Relaxed point defects in Y3HfN4 (Cmmm)

Each is one defect in a periodic cell, named by the atoms that it adds and removes. Nearby atoms may have rearranged, and its site needn't be the most stable one. Unless it was free, the lattice is the bulk crystal's, which may come from another functional.

One N vacancy (Hf8N31Y24), relaxed in r2SCAN:
63
Lattice="6.7893 0 6.7505 0 -9.5588 -6.7505 13.5787 -19.1176 -13.501" pbc="T T T"
N 13.58 -26.193 -16.877
Hf 13.575 -23.894 -16.872
N 11.998 -23.897 -15.189
N 15.158 -23.897 -15.189
Y 11.887 -21.529 -15.185
N 13.58 -21.601 -13.5
N 10.183 -21.406 -13.498
Y 6.817 -19.118 -13.486
Hf 10.166 -19.118 -13.468
Y 18.67 -26.285 -11.813
Y 15.264 -21.54 -11.813
N 8.605 -19.118 -11.813
N 11.762 -19.118 -11.813
Hf 10.166 -19.118 -10.159
N 16.97 -21.386 -10.125
Y 13.505 -19.118 -10.067
N 10.183 -16.829 -10.129
N 6.79 -16.628 -10.127
Y 3.399 -14.337 -10.122
Hf 6.785 -14.342 -10.122
Y 10.188 -14.34 -10.122
Hf 17.06 -19.118 -10.011
N 18.552 -19.118 -8.455
Y 15.277 -21.505 -8.439
N 15.399 -19.118 -8.441
Y 11.887 -16.706 -8.442
Y 15.277 -16.73 -8.439
N 5.209 -14.338 -8.438
N 8.369 -14.338 -8.438
Y 5.097 -11.97 -8.442
Y 20.295 -19.118 -6.809
Hf 6.785 -14.335 -6.755
Y 10.188 -14.337 -6.754
Hf 13.575 -14.342 -6.755
N 3.392 -11.827 -6.751
N 16.972 -16.829 -6.747
N 13.579 -16.628 -6.749
N 6.79 -12.049 -6.749
Y 15.275 -16.712 -5.063
N 11.998 -14.341 -5.063
N 15.164 -14.317 -5.063
Y 8.485 -11.965 -5.063
Y 11.881 -11.95 -5.063
Y 5.085 -11.939 -5.063
N 4.953 -9.559 -5.063
Y 5.085 -7.179 -5.063
N 13.58 -12.043 -3.376
N 10.183 -11.848 -3.378
Y 6.817 -9.559 -3.391
N 3.392 -7.29 -3.375
Y 8.488 -11.946 -1.687
N 8.61 -9.559 -1.685
N 11.763 -9.559 -1.671
Y 8.488 -7.171 -1.687
Y 5.097 -7.147 -1.684
Hf 10.271 -9.559 -0.115
N 10.181 -7.29 -0.001
N 6.791 -7.075 0.001
Y 3.399 -4.781 -0.004
Y 8.475 -7.137 1.688
N 5.209 -4.776 1.688
N 8.375 -4.801 1.688
N 6.79 -2.49 3.374
